Relaxed surfaces of CTa2S2Tl2 (R-3m)

Miller indices refer to the conventional cell with roughly a = 3.3 Å, c = 43.7 Å. A slab's termination, or an adsorbate's site, needn't be the most stable one. Unless it was free, the lattice is the bulk crystal's, which may come from another functional.

A (0001) slab (1 C, 2 S, 2 Ta and 2 Tl atoms), relaxed in r2SCAN+rVV10 with the first 2 atoms held:
7
Lattice="3.3111 0 0 -1.6555 2.8675 0 0 0 26.3904" pbc="T T F"
Ta 0 0 11.353
S 1.656 0.956 12.961
S 0 0 7.433
Ta 1.656 0.956 9.024
C 0 1.912 10.191
Tl 1.656 0.956 15.993
Tl 0 1.912 19.051

A (0001) slab (1 C, 2 S, 2 Ta and 2 Tl atoms), relaxed in r2SCAN+rVV10:
7
Lattice="3.3111 0 0 -1.6555 2.8675 0 0 0 26.2581" pbc="T T F"
Tl 0 0 7.497
S 0 0 10.37
Ta 1.656 0.956 11.982
C 0 1.912 13.129
Ta 0 0 14.276
S 1.656 0.956 15.888
Tl 1.656 0.956 18.761
